Relaxed structures from a DFT study of the etch step *MoO2F + *F → MoO2F2(g) (the Mo is an adatom, and takes F from the terrace) on Mo(110) with 3.6 F per nm² on its terrace

They can include metastable forms and reference structures, such as a clean host or a free molecule. Learned potentials proposed many of the starting structures, and made any amorphous part.

A slab (F5Mo65O2), relaxed in r2SCAN+rVV10 with the first 32 atoms held:
72
Lattice="10.8912 0 0 -3.6304 10.2683 0 0 0 22.5" pbc="T T F"
Mo 0.908 1.284 6
Mo 3.63 1.284 6
Mo 6.353 1.284 6
Mo 9.076 1.284 6
Mo 0 3.851 6
Mo 2.723 3.851 6
Mo 5.446 3.851 6
Mo 8.168 3.851 6
Mo -0.908 6.418 6
Mo 1.815 6.418 6
Mo 4.538 6.418 6
Mo 7.261 6.418 6
Mo -1.815 8.985 6
Mo 0.908 8.985 6
Mo 3.63 8.985 6
Mo 6.353 8.985 6
Mo 0 0 8.223
Mo 2.723 0 8.223
Mo 5.446 0 8.223
Mo 8.168 0 8.223
Mo -0.908 2.567 8.223
Mo 1.815 2.567 8.223
Mo 4.538 2.567 8.223
Mo 7.261 2.567 8.223
Mo -1.815 5.134 8.223
Mo 0.908 5.134 8.223
Mo 3.63 5.134 8.223
Mo 6.353 5.134 8.223
Mo -2.723 7.701 8.223
Mo 0 7.701 8.223
Mo 2.723 7.701 8.223
Mo 5.446 7.701 8.223
Mo 6.356 1.296 10.45
Mo -0.01 3.844 10.441
Mo 2.712 3.811 10.435
Mo 5.458 3.851 10.439
Mo 1.807 6.386 10.448
Mo -1.826 8.974 10.449
Mo 0.892 8.973 10.447
Mo 3.625 9.014 10.41
Mo 0.917 1.278 10.461
Mo 3.629 1.273 10.459
Mo 9.082 1.297 10.5
Mo 8.181 3.852 10.462
Mo -0.898 6.406 10.459
Mo 4.516 6.442 10.461
Mo 7.242 6.445 10.473
Mo 6.368 9.009 10.478
Mo 5.507 0.014 12.604
Mo 8.049 0.006 12.611
Mo 4.592 2.5 12.627
Mo 1.745 2.619 12.597
Mo 7.137 2.69 12.648
Mo 3.658 5.058 12.593
Mo 6.35 5.119 12.616
Mo 8.987 5.163 12.606
Mo -2.653 7.615 12.62
Mo -0.097 7.77 12.646
Mo 2.671 7.821 12.636
Mo -0.876 10.235 12.594
Mo 7.252 10.247 12.617
Mo -0.758 2.535 12.667
Mo 0.989 5.156 12.651
Mo 5.304 7.714 12.683
O 1.28 6.776 13.892
F 9.502 0.793 14.048
O 5.084 6.003 14.027
F 3.011 1.75 14.069
F 8.831 3.412 14.072
F 6.983 8.499 14.067
Mo 3.336 6.616 14.636
F 2.509 6.81 16.308

A slab (F5Mo65O2), relaxed in r2SCAN+rVV10 with the first 32 atoms held:
72
Lattice="10.8912 0 0 -3.6304 10.2683 0 0 0 22.5" pbc="T T F"
Mo 0.908 1.284 6
Mo 3.63 1.284 6
Mo 6.353 1.284 6
Mo 9.076 1.284 6
Mo 0 3.851 6
Mo 2.723 3.851 6
Mo 5.446 3.851 6
Mo 8.168 3.851 6
Mo -0.908 6.418 6
Mo 1.815 6.418 6
Mo 4.538 6.418 6
Mo 7.261 6.418 6
Mo -1.815 8.985 6
Mo 0.908 8.985 6
Mo 3.63 8.985 6
Mo 6.353 8.985 6
Mo 0 0 8.223
Mo 2.723 0 8.223
Mo 5.446 0 8.223
Mo 8.168 0 8.223
Mo -0.908 2.567 8.223
Mo 1.815 2.567 8.223
Mo 4.538 2.567 8.223
Mo 7.261 2.567 8.223
Mo -1.815 5.134 8.223
Mo 0.908 5.134 8.223
Mo 3.63 5.134 8.223
Mo 6.353 5.134 8.223
Mo -2.723 7.701 8.223
Mo 0 7.701 8.223
Mo 2.723 7.701 8.223
Mo 5.446 7.701 8.223
Mo 6.358 1.281 10.431
Mo -0.003 3.845 10.412
Mo 5.462 3.847 10.443
Mo -1.819 8.986 10.432
Mo 0.902 8.971 10.45
Mo 3.639 9 10.419
Mo 0.901 1.276 10.467
Mo 3.614 1.281 10.469
Mo 9.093 1.288 10.465
Mo 2.683 3.813 10.453
Mo 8.174 3.866 10.461
Mo -0.917 6.425 10.457
Mo 1.813 6.388 10.456
Mo 4.535 6.436 10.451
Mo 7.263 6.432 10.497
Mo 6.375 8.99 10.502
Mo 2.778 0.011 12.602
Mo 8.076 0.031 12.592
Mo 4.663 2.443 12.632
Mo -0.896 2.622 12.61
Mo 7.174 2.598 12.58
Mo -1.738 5.048 12.594
Mo 3.771 5.015 12.582
Mo -0.066 7.797 12.622
Mo -3.594 10.21 12.601
Mo 1.867 10.254 12.583
Mo 1.771 2.689 12.676
Mo 6.322 5.117 12.673
Mo 0.851 5.179 12.664
Mo -2.69 7.731 12.667
Mo 5.328 7.676 12.675
Mo 2.739 7.762 12.654
O 1.24 6.821 13.939
F 9.638 0.878 14.02
O 2.256 4.454 13.992
F 3.061 1.763 14.086
F 7.9 5.964 14.051
F 6.856 8.463 14.132
Mo 3.153 6.259 14.604
F 4.321 6.72 15.98

A slab (F5Mo65O2), relaxed in r2SCAN+rVV10 with the first 32 atoms held:
72
Lattice="10.8912 0 0 -3.6304 10.2683 0 0 0 22.5" pbc="T T F"
Mo 0.908 1.284 6
Mo 3.63 1.284 6
Mo 6.353 1.284 6
Mo 9.076 1.284 6
Mo 0 3.851 6
Mo 2.723 3.851 6
Mo 5.446 3.851 6
Mo 8.168 3.851 6
Mo -0.908 6.418 6
Mo 1.815 6.418 6
Mo 4.538 6.418 6
Mo 7.261 6.418 6
Mo -1.815 8.985 6
Mo 0.908 8.985 6
Mo 3.63 8.985 6
Mo 6.353 8.985 6
Mo 0 0 8.223
Mo 2.723 0 8.223
Mo 5.446 0 8.223
Mo 8.168 0 8.223
Mo -0.908 2.567 8.223
Mo 1.815 2.567 8.223
Mo 4.538 2.567 8.223
Mo 7.261 2.567 8.223
Mo -1.815 5.134 8.223
Mo 0.908 5.134 8.223
Mo 3.63 5.134 8.223
Mo 6.353 5.134 8.223
Mo -2.723 7.701 8.223
Mo 0 7.701 8.223
Mo 2.723 7.701 8.223
Mo 5.446 7.701 8.223
Mo 0.873 1.289 10.405
Mo 9.072 1.288 10.442
Mo 2.712 3.858 10.435
Mo -0.904 6.415 10.422
Mo 4.522 6.449 10.405
Mo 3.624 8.988 10.441
Mo 3.649 1.262 10.477
Mo 6.372 1.27 10.473
Mo 5.473 3.84 10.477
Mo 8.178 3.84 10.485
Mo -0.009 3.854 10.466
Mo 1.81 6.425 10.466
Mo 7.259 6.419 10.468
Mo -1.818 8.986 10.468
Mo 0.92 8.979 10.485
Mo 6.346 8.99 10.457
Mo 2.658 0.047 12.593
Mo 8.108 0.043 12.58
Mo 0.006 0.051 12.591
Mo 1.895 2.518 12.581
Mo 4.492 2.601 12.646
Mo 3.704 5.075 12.581
Mo 6.289 5.179 12.592
Mo 9.026 5.218 12.625
Mo -2.682 7.672 12.593
Mo -0.097 7.72 12.624
Mo 5.397 7.68 12.59
Mo -0.801 2.547 12.682
Mo 7.392 2.515 12.669
Mo 0.734 5.257 12.672
Mo 2.779 7.608 12.683
Mo 1.908 10.162 12.668
O 0.689 3.569 13.961
O 2.311 5.863 13.961
F 6.926 8.579 14.028
F 5.737 1.721 14.09
F 7.505 4.269 14.082
F 0.292 9.473 14.082
Mo 2.728 3.848 14.524
F 3.711 3.141 15.941

A slab (F3Mo64), relaxed in r2SCAN+rVV10 with the first 32 atoms held:
67
Lattice="10.8912 0 0 -3.6304 10.2683 0 0 0 22.5" pbc="T T F"
Mo 0.908 1.284 6
Mo 3.63 1.284 6
Mo 6.353 1.284 6
Mo 9.076 1.284 6
Mo 0 3.851 6
Mo 2.723 3.851 6
Mo 5.446 3.851 6
Mo 8.168 3.851 6
Mo -0.908 6.418 6
Mo 1.815 6.418 6
Mo 4.538 6.418 6
Mo 7.261 6.418 6
Mo -1.815 8.985 6
Mo 0.908 8.985 6
Mo 3.63 8.985 6
Mo 6.353 8.985 6
Mo 0 0 8.223
Mo 2.723 0 8.223
Mo 5.446 0 8.223
Mo 8.168 0 8.223
Mo -0.908 2.567 8.223
Mo 1.815 2.567 8.223
Mo 4.538 2.567 8.223
Mo 7.261 2.567 8.223
Mo -1.815 5.134 8.223
Mo 0.908 5.134 8.223
Mo 3.63 5.134 8.223
Mo 6.353 5.134 8.223
Mo -2.723 7.701 8.223
Mo 0 7.701 8.223
Mo 2.723 7.701 8.223
Mo 5.446 7.701 8.223
Mo 0.905 1.291 10.447
Mo 3.627 1.294 10.448
Mo 6.354 1.275 10.442
Mo 9.074 1.284 10.446
Mo -0.896 6.424 10.446
Mo 1.82 6.417 10.437
Mo 4.524 6.418 10.433
Mo 3.628 8.98 10.449
Mo 0.003 3.858 10.451
Mo 2.724 3.854 10.45
Mo 5.454 3.852 10.47
Mo 8.171 3.856 10.47
Mo 7.254 6.412 10.464
Mo -1.825 8.979 10.493
Mo 0.895 8.984 10.463
Mo 6.353 8.975 10.472
Mo 2.716 0.046 12.621
Mo 5.454 0.02 12.579
Mo 8.087 0.077 12.582
Mo 10.794 0.07 12.631
Mo -0.83 2.491 12.587
Mo 1.833 2.543 12.596
Mo 7.28 2.549 12.634
Mo 4.508 2.563 12.573
Mo -1.801 5.134 12.61
Mo 0.86 5.15 12.579
Mo 3.643 5.133 12.575
Mo 6.277 5.169 12.593
Mo -2.689 7.657 12.629
Mo 0.064 7.666 12.597
Mo 2.737 7.72 12.571
Mo 5.457 7.702 12.615
F 7.548 4.274 14.067
F -1.165 8.604 14.064
F 6.969 8.631 14.078

A slab (F5Mo65O2), relaxed in r2SCAN+rVV10 with the first 32 atoms held:
72
Lattice="10.8912 0 0 -3.6304 10.2683 0 0 0 22.5" pbc="T T F"
Mo 0.908 1.284 6
Mo 3.63 1.284 6
Mo 6.353 1.284 6
Mo 9.076 1.284 6
Mo 0 3.851 6
Mo 2.723 3.851 6
Mo 5.446 3.851 6
Mo 8.168 3.851 6
Mo -0.908 6.418 6
Mo 1.815 6.418 6
Mo 4.538 6.418 6
Mo 7.261 6.418 6
Mo -1.815 8.985 6
Mo 0.908 8.985 6
Mo 3.63 8.985 6
Mo 6.353 8.985 6
Mo 0 0 8.223
Mo 2.723 0 8.223
Mo 5.446 0 8.223
Mo 8.168 0 8.223
Mo -0.908 2.567 8.223
Mo 1.815 2.567 8.223
Mo 4.538 2.567 8.223
Mo 7.261 2.567 8.223
Mo -1.815 5.134 8.223
Mo 0.908 5.134 8.223
Mo 3.63 5.134 8.223
Mo 6.353 5.134 8.223
Mo -2.723 7.701 8.223
Mo 0 7.701 8.223
Mo 2.723 7.701 8.223
Mo 5.446 7.701 8.223
Mo 3.618 1.262 10.419
Mo 9.085 1.273 10.44
Mo 5.443 3.841 10.44
Mo 1.834 6.412 10.44
Mo 7.277 6.426 10.413
Mo 0.924 8.976 10.45
Mo 0.899 1.282 10.465
Mo 6.375 1.26 10.48
Mo -0.005 3.848 10.478
Mo 2.706 3.856 10.471
Mo 8.182 3.857 10.465
Mo -0.9 6.409 10.464
Mo 4.546 6.419 10.451
Mo -1.817 8.992 10.464
Mo 3.629 8.984 10.475
Mo 6.372 8.984 10.461
Mo 4.536 2.526 12.505
Mo 10.814 0.095 12.627
Mo -0.859 2.53 12.636
Mo 7.331 2.483 12.642
Mo 6.329 5.057 12.642
Mo 0.861 5.196 12.627
Mo 9.008 5.195 12.617
Mo -2.692 7.622 12.606
Mo 5.483 7.625 12.567
Mo 0.082 7.685 12.552
Mo 2.777 7.665 12.642
Mo -0.832 10.219 12.599
Mo 4.664 10.162 12.63
Mo 5.354 0.062 12.715
Mo 1.923 2.609 12.654
Mo 3.556 5.187 12.67
O 5.851 1.824 13.96
O 3.407 3.52 13.962
F -2.42 9.429 14.027
F -0.636 4.262 14.077
F 3.083 9.422 14.073
Mo 5.405 3.771 14.616
F 6.91 3.57 15.729
F 4.694 5.074 15.772

A slab (F5Mo65O2), relaxed in r2SCAN+rVV10 with the first 32 atoms held:
72
Lattice="10.8912 0 0 -3.6304 10.2683 0 0 0 22.5" pbc="T T F"
Mo 0.908 1.284 6
Mo 3.63 1.284 6
Mo 6.353 1.284 6
Mo 9.076 1.284 6
Mo 0 3.851 6
Mo 2.723 3.851 6
Mo 5.446 3.851 6
Mo 8.168 3.851 6
Mo -0.908 6.418 6
Mo 1.815 6.418 6
Mo 4.538 6.418 6
Mo 7.261 6.418 6
Mo -1.815 8.985 6
Mo 0.908 8.985 6
Mo 3.63 8.985 6
Mo 6.353 8.985 6
Mo 0 0 8.223
Mo 2.723 0 8.223
Mo 5.446 0 8.223
Mo 8.168 0 8.223
Mo -0.908 2.567 8.223
Mo 1.815 2.567 8.223
Mo 4.538 2.567 8.223
Mo 7.261 2.567 8.223
Mo -1.815 5.134 8.223
Mo 0.908 5.134 8.223
Mo 3.63 5.134 8.223
Mo 6.353 5.134 8.223
Mo -2.723 7.701 8.223
Mo 0 7.701 8.223
Mo 2.723 7.701 8.223
Mo 5.446 7.701 8.223
Mo 0.893 1.297 10.449
Mo 3.613 1.265 10.419
Mo 9.065 1.3 10.44
Mo 5.438 3.846 10.44
Mo 1.802 6.423 10.44
Mo 7.263 6.436 10.412
Mo 6.364 1.269 10.47
Mo 0.001 3.849 10.475
Mo 2.693 3.863 10.48
Mo 8.167 3.858 10.451
Mo -0.915 6.434 10.461
Mo 4.54 6.432 10.465
Mo -1.808 8.985 10.465
Mo 0.91 8.976 10.465
Mo 3.63 8.979 10.478
Mo 6.343 8.989 10.463
Mo 4.502 2.552 12.504
Mo 2.652 0.056 12.598
Mo 10.848 0.074 12.553
Mo 9.934 2.607 12.641
Mo 6.289 5.085 12.643
Mo 8.993 5.145 12.567
Mo 0.766 5.218 12.63
Mo 3.527 5.173 12.641
Mo 0.116 7.66 12.628
Mo 2.673 7.737 12.637
Mo 5.527 7.659 12.617
Mo 8.084 7.704 12.605
Mo 4.612 10.244 12.628
Mo 5.45 0.116 12.655
Mo 1.905 2.503 12.715
Mo 7.339 2.514 12.67
O 5.814 1.818 13.962
O 3.4 3.557 13.96
F -1.194 8.564 14.026
F 0.594 3.481 14.074
F 4.229 8.519 14.079
Mo 5.384 3.785 14.616
F 4.691 5.137 15.728
F 6.85 3.55 15.77

A slab (F5Mo65O2), relaxed in r2SCAN+rVV10 with the first 32 atoms held:
72
Lattice="10.8912 0 0 -3.6304 10.2683 0 0 0 22.5" pbc="T T F"
Mo 0.908 1.284 6
Mo 3.63 1.284 6
Mo 6.353 1.284 6
Mo 9.076 1.284 6
Mo 0 3.851 6
Mo 2.723 3.851 6
Mo 5.446 3.851 6
Mo 8.168 3.851 6
Mo -0.908 6.418 6
Mo 1.815 6.418 6
Mo 4.538 6.418 6
Mo 7.261 6.418 6
Mo -1.815 8.985 6
Mo 0.908 8.985 6
Mo 3.63 8.985 6
Mo 6.353 8.985 6
Mo 0 0 8.223
Mo 2.723 0 8.223
Mo 5.446 0 8.223
Mo 8.168 0 8.223
Mo -0.908 2.567 8.223
Mo 1.815 2.567 8.223
Mo 4.538 2.567 8.223
Mo 7.261 2.567 8.223
Mo -1.815 5.134 8.223
Mo 0.908 5.134 8.223
Mo 3.63 5.134 8.223
Mo 6.353 5.134 8.223
Mo -2.723 7.701 8.223
Mo 0 7.701 8.223
Mo 2.723 7.701 8.223
Mo 5.446 7.701 8.223
Mo 3.636 1.258 10.412
Mo 9.068 1.297 10.425
Mo 5.437 3.848 10.437
Mo 1.799 6.426 10.443
Mo 7.273 6.422 10.41
Mo 0.917 8.973 10.445
Mo 0.898 1.288 10.464
Mo 6.368 1.267 10.471
Mo -0.003 3.843 10.477
Mo 2.695 3.86 10.48
Mo 8.166 3.851 10.455
Mo -0.916 6.418 10.452
Mo 4.543 6.434 10.464
Mo -1.814 8.988 10.469
Mo 3.628 8.988 10.485
Mo 6.356 8.993 10.475
Mo 4.51 2.552 12.5
Mo 2.76 0 12.59
Mo 10.842 0.06 12.59
Mo 9.962 2.555 12.645
Mo 6.29 5.082 12.645
Mo 0.798 5.213 12.623
Mo 8.981 5.196 12.584
Mo 5.482 7.644 12.598
Mo 8.142 7.644 12.605
Mo 0.119 7.657 12.589
Mo 2.693 7.715 12.637
Mo 4.658 10.242 12.642
Mo 5.355 0.093 12.698
Mo 7.359 2.49 12.663
Mo 1.903 2.576 12.672
Mo 3.559 5.165 12.655
O 5.821 1.799 13.954
O 3.415 3.542 13.971
F -2.396 9.407 14.021
F 0.574 3.513 14.059
F 4.191 8.56 14.07
Mo 5.399 3.767 14.619
F 4.715 5.111 15.747
F 6.872 3.52 15.764
